Relaxed structures from a DFT study of the intrinsic stacking fault on (111) in a random zinc-blende In0.25Al0.75P alloy

They can include metastable forms and reference structures, such as a clean host or a free molecule. Learned potentials proposed many of the starting structures, and made any amorphous part.

The alloy (54 Al, 18 In and 72 P atoms), relaxed in r2SCAN:
144
Lattice="11.8372 -6.8342 0 0 13.6684 0 1.9729 1.139 19.3503" pbc="T T T"
Al 9.879 -5.646 0.385
In 7.871 -2.303 0.39
Al 5.816 1.133 0.423
In 9.862 1.101 0.356
Al 1.979 1.163 0.39
Al 0.064 4.525 0.432
Al 3.94 4.555 0.42
Al 7.81 4.615 0.426
Al 2.079 7.926 0.372
Al 5.904 7.964 0.431
In 0.056 11.443 0.377
Al 3.951 11.369 0.39
P 2.148 7.891 2.744
P 9.862 8.162 2.748
P 11.86 -2.27 2.843
P 5.747 1.039 2.807
P 1.948 1.15 2.781
P 3.945 4.543 2.81
P 7.764 4.639 2.765
P 5.932 7.992 2.829
P 3.947 11.35 2.788
P 7.866 -2.277 2.932
P 9.862 0.994 2.86
P 11.955 4.628 2.899
Al 11.848 -4.541 3.596
Al 5.869 -1.194 3.631
Al 3.876 2.288 3.604
In 7.824 2.265 3.617
Al 2.014 5.683 3.595
Al 5.864 5.732 3.634
In 9.837 5.793 3.64
Al 3.985 9.104 3.632
Al 7.879 9.125 3.637
Al 2.059 12.574 3.615
Al 9.859 -1.203 3.673
In 11.924 2.215 3.651
P 11.802 -4.7 5.977
P 5.902 -1.264 6.012
P 3.827 2.373 6
P 5.927 5.707 6.037
P 2.076 5.77 5.979
P 3.956 9.099 6.043
P 7.889 9.073 6.032
P 2.11 12.59 5.994
P 9.75 -1.098 6.053
P 7.997 2.381 6.133
P 11.88 2.149 6.177
P 9.76 5.764 6.167
Al 7.861 -2.343 6.799
In 11.86 -2.301 6.831
Al 1.954 1.144 6.818
In 5.903 1.144 6.84
Al 3.961 4.612 6.814
Al 5.924 7.966 6.845
Al 3.948 11.353 6.834
Al 9.862 1.141 6.89
Al 7.863 4.602 6.92
In 11.872 4.582 6.91
Al 2.034 7.955 6.9
Al 9.832 7.99 6.901
P 7.881 -2.431 9.17
P 1.861 1.077 9.206
P 3.976 4.692 9.205
P 3.806 11.322 9.216
P 9.867 1.26 9.263
P 7.905 4.59 9.311
P 1.975 7.964 9.304
P 5.931 7.965 9.252
P 9.864 7.975 9.304
P 11.966 -2.35 9.359
P 6.013 1.191 9.356
P 11.822 4.579 9.449
Al 3.961 9.087 10.024
Al 11.826 -4.588 10.107
In 5.887 -1.204 10.13
In 9.858 -1.141 10.085
In 3.89 2.317 10.112
Al 7.92 2.336 10.118
Al 11.85 2.293 10.061
Al 2.018 5.705 10.068
Al 5.948 5.712 10.055
Al 9.852 5.723 10.125
Al 7.89 9.062 10.076
Al 1.953 12.541 10.085
P 11.743 2.326 12.417
P 1.983 5.579 12.43
P 6.058 5.595 12.432
P 4.083 9.165 12.384
P 11.815 -4.526 12.499
P 7.872 2.254 12.51
P 9.88 5.721 12.521
P 7.899 9.099 12.478
P 1.999 12.705 12.456
P 9.697 -1.198 12.601
P 3.934 2.282 12.647
P 5.885 -1.144 12.669
Al 9.818 3.429 13.241
Al 9.836 -3.436 13.309
Al 1.953 3.393 13.33
Al 5.925 3.385 13.312
In 4.015 6.803 13.309
Al 7.908 6.837 13.255
Al 11.845 6.889 13.254
Al 5.971 10.241 13.321
In 2.003 10.299 13.276
Al 3.941 0.024 13.387
Al 7.827 0.014 13.37
In 11.803 -0.021 13.357
P 9.856 3.292 15.596
P 7.791 6.884 15.62
P 11.953 6.921 15.614
P 9.869 -3.242 15.687
P 5.77 3.323 15.692
P 1.953 3.459 15.713
P 5.944 10.218 15.705
P 3.926 -0.036 15.773
P 7.838 0.005 15.752
P 3.973 6.797 15.848
P 2.128 10.153 15.813
P 11.859 0.033 15.9
Al 7.859 -2.267 16.501
Al 11.862 -2.246 16.538
Al 5.871 1.105 16.547
Al 9.813 1.109 16.507
Al 2.008 1.201 16.5
In 7.838 4.515 16.527
In 11.862 4.549 16.492
Al 5.916 7.979 16.549
In 9.863 8.038 16.519
Al 4.022 11.362 16.532
Al 3.915 4.532 16.56
Al 2.036 7.925 16.599
P 11.955 -2.294 18.908
P 5.869 1.113 18.943
P 9.694 1.204 18.86
P 1.979 1.297 18.877
P 5.986 7.926 18.936
P 4.062 11.303 18.903
P 7.785 11.303 18.886
P 3.985 4.548 18.96
P 11.715 4.657 19.007
P 2.122 7.899 18.959
P 7.859 4.55 19.069
P 9.866 8.019 19.06

The alloy (54 Al, 18 In and 72 P atoms), relaxed in r2SCAN:
144
Lattice="11.8372 -6.8342 0 0 13.6684 0 -1.9729 1.139 19.352" pbc="T T T"
In 0.057 11.434 0.338
Al 9.881 -5.643 0.388
In 7.867 -2.295 0.42
Al 5.819 1.134 0.388
In 9.863 1.109 0.354
Al 1.974 1.161 0.423
Al 0.066 4.526 0.406
Al 3.929 4.558 0.411
Al 2.071 7.921 0.386
Al 5.899 7.966 0.412
Al 3.949 11.372 0.396
Al 7.808 4.611 0.457
P 9.872 -5.5 2.752
P 5.756 1.037 2.754
P 1.947 1.15 2.836
P 3.93 4.548 2.797
P 0.033 4.573 2.802
P 7.766 4.626 2.812
P 2.134 7.882 2.767
P 5.924 7.995 2.797
P 0.122 11.445 2.847
P 3.948 11.354 2.796
P 9.868 1.006 2.858
P 7.867 -2.265 2.975
Al 5.855 -1.16 3.642
Al 2.035 -1.125 3.627
In 7.812 2.229 3.641
Al 0.002 2.336 3.615
Al 3.918 2.291 3.58
Al 2.001 5.669 3.623
Al 5.84 5.743 3.61
In 9.87 5.789 3.619
Al 3.984 9.099 3.617
Al 7.869 9.114 3.617
Al 9.897 -1.194 3.655
In 0.079 9.061 3.679
P 5.784 -1.083 6.029
P 9.979 -1.078 6.024
P -0.111 2.37 6.009
P 4.061 2.382 5.959
P 1.986 5.706 6.029
P 5.808 5.764 6
P 7.858 8.958 5.993
P 3.941 9.089 6.018
P 1.975 12.411 6.008
P 9.981 5.748 6.14
P 7.916 2.153 6.169
P 0.025 9.091 6.22
In 7.893 -2.299 6.819
In 1.993 1.161 6.803
Al 0.032 4.603 6.836
Al 3.938 4.589 6.84
Al 3.919 11.333 6.81
Al 9.848 -5.678 6.857
Al 9.903 1.112 6.933
Al 5.891 1.155 6.858
In 7.868 4.58 6.918
Al 2.009 7.952 6.885
Al 5.878 7.966 6.859
Al 0.025 11.369 6.887
P 5.907 1.263 9.237
P 0.038 4.696 9.222
P 9.757 7.929 9.236
P 3.94 11.23 9.177
P 9.85 1.131 9.33
P 2.082 1.2 9.326
P 3.973 4.58 9.252
P 2.001 7.954 9.282
P 5.918 7.956 9.274
P -0.127 11.334 9.259
P 8.01 -2.349 9.352
P 7.862 4.58 9.453
Al 0.018 9.084 10.03
In 5.909 -1.133 10.082
Al 9.902 -1.134 10.07
In -0.037 2.319 10.118
Al 3.977 2.344 10.107
Al 7.884 2.293 10.062
Al 2.025 5.697 10.051
Al 5.897 5.717 10.122
Al 9.838 5.713 10.089
Al 3.96 9.053 10.079
Al 7.867 9.082 10.103
In 1.96 12.481 10.137
P 9.873 -1.262 12.43
P 7.789 2.324 12.418
P 2.124 5.587 12.43
P 0.138 9.159 12.39
P 7.861 -4.527 12.497
P 3.926 2.256 12.5
P 5.928 5.72 12.519
P 9.883 5.868 12.46
P 3.959 9.099 12.48
P 5.749 -1.196 12.601
P -0.007 2.279 12.652
P 1.942 12.529 12.673
Al 5.867 3.43 13.241
Al 9.841 -3.448 13.327
Al 1.983 3.381 13.316
In 9.891 3.461 13.273
In 0.074 6.793 13.302
Al 3.963 6.838 13.26
Al 7.893 6.89 13.254
Al 2.028 10.242 13.317
Al 5.89 10.235 13.316
Al -0.008 0.021 13.388
Al 3.883 0.019 13.373
In 7.858 -0.024 13.355
P 5.907 3.29 15.594
P 3.847 6.889 15.625
P 8.008 6.923 15.616
P 9.843 -3.377 15.711
P 5.924 -3.243 15.693
P 1.83 3.322 15.695
P 2.005 10.219 15.702
P 3.893 0.01 15.755
P 10.02 3.321 15.811
P 0.03 6.791 15.843
P -0.02 13.63 15.775
P 7.918 0.031 15.896
Al 9.902 -5.63 16.503
Al 3.916 -2.26 16.505
Al 7.914 -2.245 16.542
Al 5.873 1.107 16.505
In 3.896 4.521 16.53
In 7.912 4.55 16.486
Al 1.966 7.981 16.546
In 5.921 8.036 16.53
Al 0.082 11.357 16.53
Al 1.921 1.104 16.55
Al 9.932 1.092 16.591
Al -0.029 4.525 16.557
P 9.872 -5.533 18.882
P 7.999 -2.29 18.912
P 1.913 1.114 18.947
P 5.755 1.201 18.855
P 2.031 7.929 18.933
P 0.123 11.294 18.901
P 3.841 11.313 18.89
P 0.037 4.537 18.957
P 7.757 4.66 19.001
P -1.827 7.903 18.95
P 3.911 4.56 19.072
P 5.921 8.013 19.074

The alloy (54 Al, 18 In and 72 P atoms), relaxed in r2SCAN:
144
Lattice="11.8372 -6.8342 0 0 13.6684 0 0 -2.2781 19.3506" pbc="T T T"
In 0.059 11.444 0.332
Al 9.883 -5.644 0.422
Al 3.947 -2.294 0.42
In 7.87 -2.3 0.378
Al 5.815 1.139 0.385
In 9.855 1.101 0.399
Al 1.983 1.162 0.397
Al 0.068 4.526 0.401
Al 3.934 4.552 0.429
Al 7.809 4.61 0.423
Al 2.073 7.913 0.376
Al 5.906 7.959 0.426
P 2.137 7.868 2.748
P 9.872 -5.504 2.804
P 3.945 -2.3 2.835
P 5.747 1.05 2.751
P 1.959 1.157 2.793
P 3.933 4.535 2.827
P 0.033 4.573 2.794
P 7.76 4.628 2.762
P 5.934 7.984 2.817
P 0.125 11.469 2.84
P 7.872 -2.263 2.916
P 9.853 0.999 2.916
Al 7.859 -4.52 3.634
Al 2.021 -1.082 3.639
Al 5.895 -1.147 3.616
Al 0.041 2.335 3.598
Al 3.904 2.273 3.615
In 7.786 2.259 3.643
Al 1.997 5.661 3.63
Al 5.859 5.72 3.625
In 9.846 5.758 3.623
In 0.095 9.078 3.631
Al 3.979 9.088 3.604
Al 9.887 -1.231 3.662
P 7.765 -4.513 6.022
P 9.904 -1.281 6.04
P 1.873 -1.039 6.027
P 6.025 -1.031 5.986
P 0.111 2.348 5.981
P 3.959 2.289 6.023
P 1.981 5.681 6.041
P 5.907 5.67 6.024
P 3.933 8.989 5.991
P 9.823 5.559 6.142
P 7.779 2.342 6.17
P 0.129 9.16 6.151
In 3.964 -2.269 6.814
Al 7.883 -2.262 6.819
Al 2 1.2 6.825
Al 3.95 4.549 6.836
Al 5.885 7.917 6.797
In 9.877 -5.68 6.857
In 9.87 1.121 6.916
Al 5.886 1.164 6.892
Al 0.046 4.543 6.869
Al 7.83 4.565 6.931
Al 1.997 7.925 6.862
Al 0 11.404 6.88
P 7.894 -2.145 9.207
P 2.002 1.283 9.213
P 3.958 4.544 9.246
P 5.916 7.82 9.167
P 1.853 7.9 9.239
P 11.829 -2.278 9.28
P 4.056 -2.226 9.334
P 5.926 1.158 9.289
P 7.878 4.547 9.328
P 11.737 4.502 9.255
P 9.987 -5.75 9.382
P 9.842 1.15 9.453
Al 1.987 5.661 10.023
In 7.879 -4.535 10.078
In 1.941 -1.095 10.119
Al 5.956 -1.086 10.106
Al 9.869 -1.131 10.057
Al 0.043 2.302 10.069
Al 3.98 2.292 10.051
Al 7.869 2.291 10.127
Al 11.819 2.28 10.087
Al 5.911 5.646 10.082
Al 9.845 5.67 10.115
In 3.929 9.053 10.136
P 9.766 -1.104 12.413
P 0.015 2.164 12.43
P 4.091 2.176 12.43
P 2.108 5.739 12.384
P 5.903 -1.169 12.5
P 7.905 2.297 12.522
P 5.921 5.684 12.481
P 9.837 5.725 12.507
P 0.021 9.278 12.459
P 7.72 -4.612 12.597
P 1.968 -1.138 12.651
P 3.912 9.108 12.673
Al 7.845 0.007 13.238
Al 11.819 -6.859 13.323
Al 3.959 -0.035 13.309
In 2.048 3.381 13.315
Al 5.937 3.421 13.256
Al 9.869 3.469 13.255
Al 3.993 6.823 13.322
Al 7.858 6.819 13.311
In 0.026 6.873 13.274
Al 5.855 -3.403 13.376
In 9.831 -3.447 13.359
Al 1.964 10.271 13.388
P 7.882 -0.125 15.591
P 5.823 3.476 15.622
P 9.981 3.502 15.617
P 11.82 -6.789 15.706
P 3.803 -0.095 15.688
P 3.972 6.801 15.706
P 7.892 7.014 15.69
P 5.867 -3.409 15.757
P 0.157 6.739 15.811
P 1.95 10.215 15.776
P 9.888 -3.388 15.9
P 2.001 3.381 15.852
Al 9.89 -5.668 16.539
Al 3.895 -2.314 16.545
Al 7.847 -2.306 16.505
In 5.866 1.106 16.519
In 9.887 1.127 16.491
In 7.897 4.625 16.527
Al 2.054 7.943 16.536
Al 5.882 7.988 16.509
Al 0.034 11.46 16.5
Al 1.948 1.112 16.553
Al 0.06 4.512 16.597
Al 3.943 4.562 16.552
P 9.98 -5.72 18.909
P 3.891 -2.31 18.94
P 7.728 -2.209 18.855
P 0.004 -2.109 18.879
P 4.012 4.504 18.94
P 2.1 7.877 18.909
P 5.804 7.888 18.897
P 2.016 1.125 18.951
P 9.738 1.23 19.006
P 0.135 4.489 18.956
P 5.881 1.141 19.058
P 7.902 4.601 19.071

The alloy (54 Al, 18 In and 72 P atoms), relaxed in r2SCAN:
144
Lattice="11.8372 -6.8342 0 0 13.6684 0 -1.9729 1.139 19.3507" pbc="T T T"
In 0.051 11.437 0.345
Al 9.889 -5.64 0.399
In 7.88 -2.301 0.396
Al 5.816 1.125 0.402
In 9.857 1.112 0.363
Al 1.984 1.153 0.4
Al 0.069 4.524 0.421
Al 3.934 4.562 0.419
Al 7.805 4.611 0.444
Al 2.079 7.918 0.376
Al 5.901 7.96 0.419
Al 3.953 11.373 0.41
P 9.882 -5.493 2.768
P 5.745 1.022 2.774
P 1.964 1.136 2.8
P 0.03 4.567 2.825
P 3.933 4.557 2.809
P 7.756 4.628 2.791
P 2.143 7.88 2.75
P 5.922 7.985 2.808
P 3.954 11.362 2.819
P 7.889 -2.274 2.942
P 9.85 1.016 2.87
P 0.104 11.453 2.858
Al 5.9 -1.188 3.643
Al 2.026 -1.122 3.624
In 7.785 2.245 3.635
Al 0.047 2.312 3.604
Al 3.904 2.297 3.568
Al 1.997 5.675 3.622
Al 5.852 5.735 3.637
In 9.84 5.791 3.615
In 0.087 9.056 3.638
Al 3.984 9.103 3.612
Al 7.864 9.117 3.605
Al 9.89 -1.188 3.655
P 3.954 2.416 5.941
P 6.021 -1.226 6.024
P 9.906 -1.015 6.019
P 0.13 2.236 5.987
P 1.987 5.711 6.023
P 5.899 5.707 6.04
P 7.785 9.027 5.975
P 3.949 9.089 6.004
P 1.883 12.442 5.997
P 9.819 5.829 6.133
P 7.752 2.239 6.157
P 0.111 9.039 6.161
In 9.852 -3.43 6.815
Al 0.005 0.001 6.81
In 3.943 0.029 6.8
Al 2.012 3.455 6.799
Al 3.946 6.836 6.843
Al 2.025 10.214 6.847
Al 5.902 10.192 6.81
Al 7.91 -0.014 6.854
In 9.862 3.424 6.931
Al 5.865 3.468 6.874
Al 0.051 6.804 6.895
Al 7.825 6.845 6.888
P 8.011 0.077 9.236
P 2.067 3.481 9.192
P 2.015 10.122 9.226
P 5.892 10.124 9.202
P -0.113 13.618 9.174
P 9.723 -3.36 9.341
P 3.931 0.148 9.315
P 5.922 3.456 9.275
P 0.031 6.79 9.294
P 3.964 6.817 9.252
P 7.859 6.835 9.289
P 9.891 3.423 9.466
Al 2.021 5.689 10.047
In 5.949 -1.151 10.08
Al 9.879 -1.121 10.067
In -0.003 2.298 10.105
Al 7.882 2.31 10.053
Al 3.959 2.36 10.1
Al 5.913 5.706 10.089
Al 9.825 5.72 10.082
Al 0.048 9.069 10.053
Al 3.958 9.055 10.072
Al 7.836 9.092 10.098
In 1.939 12.498 10.134
P 9.863 -1.245 12.434
P 7.775 2.335 12.418
P 2.126 5.584 12.433
P 0.146 9.153 12.417
P 7.853 -4.515 12.498
P 3.911 2.257 12.499
P 5.939 5.715 12.498
P 9.872 5.878 12.461
P 3.963 9.099 12.481
P 5.765 -1.203 12.602
P 0.005 2.273 12.644
P 1.931 12.528 12.673
Al 5.854 3.433 13.238
Al 3.971 6.835 13.248
Al 9.846 -3.443 13.307
Al 1.981 3.384 13.326
In 9.887 3.464 13.273
In 0.075 6.787 13.316
Al 7.887 6.898 13.252
Al 2.034 10.242 13.325
Al 5.889 10.236 13.328
Al -0.014 0.021 13.391
Al 3.884 0.013 13.355
In 7.855 -0.009 13.37
P 5.9 3.294 15.592
P 3.853 6.886 15.616
P 8.001 6.927 15.613
P 9.847 -3.376 15.697
P 5.921 -3.241 15.702
P 3.894 0.006 15.742
P 1.826 3.323 15.702
P 2.005 10.223 15.708
P 10.017 3.323 15.814
P -0.025 13.631 15.776
P 7.914 0.036 15.907
P 0.027 6.791 15.853
Al 9.897 -5.628 16.497
Al 3.914 -2.258 16.512
Al 7.921 -2.247 16.534
Al 1.924 1.1 16.542
Al 5.866 1.111 16.504
In 3.891 4.522 16.536
In 7.908 4.552 16.482
Al 1.972 7.979 16.539
In 5.919 8.038 16.536
Al 0.08 11.36 16.536
Al 9.929 1.095 16.601
Al -0.031 4.526 16.563
P 9.873 -5.534 18.876
P 8.014 -2.296 18.904
P 1.922 1.105 18.937
P 5.753 1.202 18.855
P 2.038 7.926 18.924
P 0.125 11.298 18.91
P 3.842 11.309 18.898
P 0.04 4.539 18.963
P 7.756 4.659 18.996
P -1.83 7.903 18.961
P 3.909 4.551 19.077
P 5.927 8.017 19.079

The alloy (54 Al, 18 In and 72 P atoms), relaxed in r2SCAN:
144
Lattice="11.8372 -6.8342 0 0 13.6684 0 0 -2.2781 19.3516" pbc="T T T"
In 0.054 11.44 0.341
Al 9.887 -5.637 0.4
Al 3.951 -2.295 0.412
In 7.88 -2.303 0.396
Al 5.814 1.132 0.393
In 9.852 1.111 0.355
Al 1.984 1.155 0.396
Al 0.066 4.526 0.422
Al 3.932 4.561 0.42
Al 7.809 4.611 0.441
Al 2.079 7.916 0.383
Al 5.903 7.963 0.428
P 9.88 -5.494 2.771
P 3.951 -2.307 2.82
P 5.741 1.032 2.762
P 1.966 1.137 2.795
P 3.929 4.55 2.811
P 0.024 4.566 2.827
P 7.765 4.622 2.787
P 2.147 7.872 2.758
P 5.926 7.985 2.82
P 7.89 -2.279 2.941
P 9.845 1.009 2.861
P 0.114 11.452 2.853
Al 7.868 -4.55 3.628
Al 5.9 -1.178 3.611
Al 2.027 -1.113 3.63
In 7.786 2.239 3.634
Al 0.049 2.309 3.596
Al 3.901 2.293 3.584
Al 1.991 5.665 3.629
Al 5.855 5.724 3.621
In 9.851 5.788 3.61
In 0.081 9.051 3.619
Al 3.983 9.103 3.623
Al 9.883 -1.188 3.665
P 7.791 -4.631 6.01
P 1.881 -1.204 6.008
P 6.023 -1.203 5.976
P 9.892 -1.006 6.033
P 0.136 2.233 5.973
P 3.947 2.405 5.967
P 1.974 5.695 6.032
P 5.901 5.69 6.013
P 3.944 9.096 6.02
P 9.833 5.826 6.127
P 0.095 9.04 6.135
P 7.751 2.231 6.157
Al 5.897 -3.427 6.785
In 9.884 -3.421 6.827
Al -0.001 0.019 6.836
In 3.962 0.013 6.827
Al 2.002 3.438 6.834
Al 3.949 6.818 6.809
Al 1.994 10.227 6.82
Al 7.887 -0.016 6.877
In 9.854 3.421 6.928
Al 5.871 3.456 6.876
Al 0.043 6.817 6.894
Al 7.825 6.821 6.856
P 11.706 -6.761 9.216
P 5.895 -3.276 9.156
P 2.003 3.388 9.248
P 3.969 6.699 9.194
P 7.848 6.71 9.235
P 1.858 10.209 9.181
P 7.91 0.014 9.279
P 5.928 3.405 9.278
P 0.028 6.829 9.293
P 9.979 -3.338 9.359
P 4.043 0.07 9.354
P 9.846 3.415 9.462
Al 1.998 5.659 10.016
In 7.876 -4.557 10.078
In 1.932 -1.115 10.119
Al 5.954 -1.103 10.097
Al 9.882 -1.087 10.06
Al 0.037 2.284 10.056
Al 3.982 2.304 10.082
Al 7.871 2.27 10.116
Al 11.825 2.264 10.085
Al 5.909 5.642 10.082
Al 9.83 5.711 10.102
In 3.928 9.085 10.094
P 9.771 -1.061 12.423
P 0.015 2.159 12.425
P 2.111 5.74 12.387
P 5.896 -1.181 12.498
P 4.092 2.181 12.46
P 7.899 2.291 12.52
P 5.931 5.685 12.488
P 9.837 5.754 12.502
P 0.023 9.27 12.463
P 7.728 -4.611 12.602
P 3.915 9.114 12.643
P 1.964 -1.15 12.655
Al 7.832 0.008 13.245
Al 9.867 3.479 13.229
Al 11.822 -6.857 13.33
In 9.838 -3.425 13.341
Al 3.955 -0.041 13.31
In 2.04 3.384 13.322
Al 5.94 3.424 13.265
Al 3.999 6.829 13.31
Al 7.862 6.826 13.325
In 0.039 6.876 13.302
Al 5.856 -3.409 13.371
Al 1.968 10.261 13.385
P 7.874 -0.128 15.597
P 5.828 3.473 15.63
P 9.98 3.511 15.597
P 11.822 -6.792 15.711
P 3.801 -0.098 15.692
P 3.974 6.806 15.699
P 7.895 7.011 15.701
P 5.865 -3.416 15.751
P 0.157 6.738 15.833
P 1.953 10.208 15.772
P 9.89 -3.382 15.888
P 2 3.379 15.858
Al 9.893 -5.661 16.534
Al 3.896 -2.317 16.542
Al 7.843 -2.312 16.501
In 5.863 1.104 16.531
In 9.881 1.139 16.477
Al 3.945 4.567 16.545
In 7.901 4.622 16.536
Al 2.058 7.943 16.543
Al 5.885 7.987 16.513
Al 0.036 11.454 16.495
Al 1.947 1.11 16.562
Al 0.062 4.507 16.607
P 9.985 -5.71 18.903
P 3.893 -2.31 18.936
P 7.722 -2.218 18.851
P 0.007 -2.115 18.874
P 4.012 4.512 18.932
P 2.099 7.879 18.915
P 5.812 7.892 18.9
P 2.012 1.125 18.962
P 9.732 1.244 18.992
P 0.142 4.486 18.966
P 5.881 1.14 19.073
P 7.901 4.602 19.08

The alloy (54 Al, 18 In and 72 P atoms), relaxed in r2SCAN:
144
Lattice="11.8372 -6.8342 0 0 13.6684 0 1.9729 1.139 19.3524" pbc="T T T"
In 0.045 11.439 0.334
Al 9.886 -5.642 0.392
In 7.879 -2.299 0.393
Al 5.812 1.126 0.398
In 9.86 1.107 0.366
Al 1.986 1.154 0.398
Al 0.067 4.522 0.425
Al 3.936 4.558 0.421
Al 7.807 4.616 0.443
Al 2.079 7.92 0.38
Al 5.896 7.962 0.422
Al 3.95 11.372 0.411
P 11.869 -2.27 2.83
P 5.742 1.025 2.771
P 1.97 1.137 2.796
P 3.94 4.553 2.813
P 7.768 4.642 2.79
P 11.939 4.625 2.844
P 2.148 7.882 2.755
P 5.918 7.992 2.812
P 9.881 8.174 2.759
P 3.949 11.362 2.82
P 7.893 -2.272 2.938
P 9.865 1.011 2.874
Al 11.883 -4.532 3.59
Al 5.898 -1.189 3.627
In 7.794 2.25 3.6
In 11.932 2.235 3.637
Al 3.903 2.295 3.59
Al 2.003 5.673 3.618
Al 5.857 5.74 3.633
In 9.853 5.801 3.633
Al 3.98 9.108 3.63
Al 7.866 9.119 3.6
Al 2.018 12.55 3.619
Al 9.892 -1.192 3.671
P 11.962 -4.619 5.965
P 6.015 -1.23 6
P 9.902 -1.023 6.044
P 3.938 2.41 5.975
P 1.989 5.71 6.014
P 5.904 5.715 6.033
P 7.791 9.026 5.969
P 3.939 9.099 6.032
P 1.862 12.447 5.991
P 7.757 2.245 6.114
P 11.951 2.23 6.158
P 9.84 5.841 6.156
In 9.867 -3.453 6.821
In 3.935 0.001 6.793
Al 7.885 -0.001 6.823
Al 1.97 3.454 6.797
Al 5.88 3.469 6.842
Al 3.947 6.833 6.846
Al 5.916 10.195 6.803
Al 11.897 -0.006 6.867
In 9.849 3.426 6.923
Al 7.836 6.845 6.887
Al 11.856 6.846 6.876
Al 2.016 10.243 6.884
P 7.872 0.127 9.188
P 11.953 0.076 9.245
P 1.826 3.487 9.183
P 5.997 3.489 9.224
P 5.948 10.108 9.191
P 3.827 -0.046 9.304
P 3.966 6.807 9.256
P 7.899 6.814 9.285
P 11.83 6.835 9.282
P 2.01 10.268 9.286
P 9.835 -3.553 9.352
P 9.879 3.442 9.455
Al 1.989 5.7 10.027
Al 3.971 9.082 10.016
Al 11.825 -4.576 10.097
In 5.914 -1.189 10.122
In 9.876 -1.125 10.091
In 3.904 2.337 10.109
Al 7.883 2.317 10.101
Al 11.88 2.31 10.057
Al 5.947 5.7 10.059
Al 9.869 5.726 10.117
Al 7.872 9.044 10.104
Al 1.923 12.523 10.092
P 11.757 2.333 12.421
P 1.976 5.572 12.402
P 6.065 5.585 12.442
P 4.083 9.157 12.387
P 11.823 -4.517 12.498
P 7.847 2.238 12.501
P 9.886 5.729 12.521
P 7.897 9.098 12.504
P 1.972 12.683 12.469
P 9.709 -1.187 12.611
P 3.939 2.279 12.646
P 5.89 -1.146 12.664
Al 9.808 3.425 13.212
Al 9.841 -3.429 13.311
Al 1.959 3.395 13.324
Al 5.921 3.38 13.325
In 4.009 6.792 13.302
Al 7.91 6.835 13.263
Al 11.84 6.898 13.264
Al 5.966 10.24 13.326
In 2.01 10.288 13.307
Al 3.932 0.013 13.367
Al 7.828 0.01 13.377
In 11.819 -0.015 13.361
P 9.848 3.288 15.574
P 7.796 6.882 15.629
P 11.95 6.928 15.623
P 9.869 -3.24 15.691
P 5.773 3.321 15.703
P 1.957 3.463 15.707
P 5.945 10.22 15.709
P 3.923 -0.039 15.76
P 7.84 0.004 15.757
P 3.971 6.792 15.844
P 2.13 10.155 15.838
P 11.865 0.034 15.901
Al 7.86 -2.264 16.511
Al 11.865 -2.246 16.536
Al 5.867 1.098 16.541
Al 9.817 1.111 16.502
Al 2.012 1.206 16.496
In 7.843 4.515 16.534
In 11.848 4.548 16.479
Al 5.914 7.977 16.543
In 9.863 8.042 16.534
Al 4.029 11.365 16.542
Al 3.918 4.529 16.564
Al 2.039 7.923 16.609
P 11.957 -2.295 18.905
P 5.864 1.103 18.935
P 9.699 1.204 18.854
P 1.982 1.303 18.873
P 5.98 7.924 18.929
P 4.068 11.3 18.914
P 7.785 11.309 18.898
P 3.985 4.54 18.966
P 11.697 4.655 18.994
P 2.119 7.899 18.968
P 7.857 4.552 19.077
P 9.867 8.02 19.076
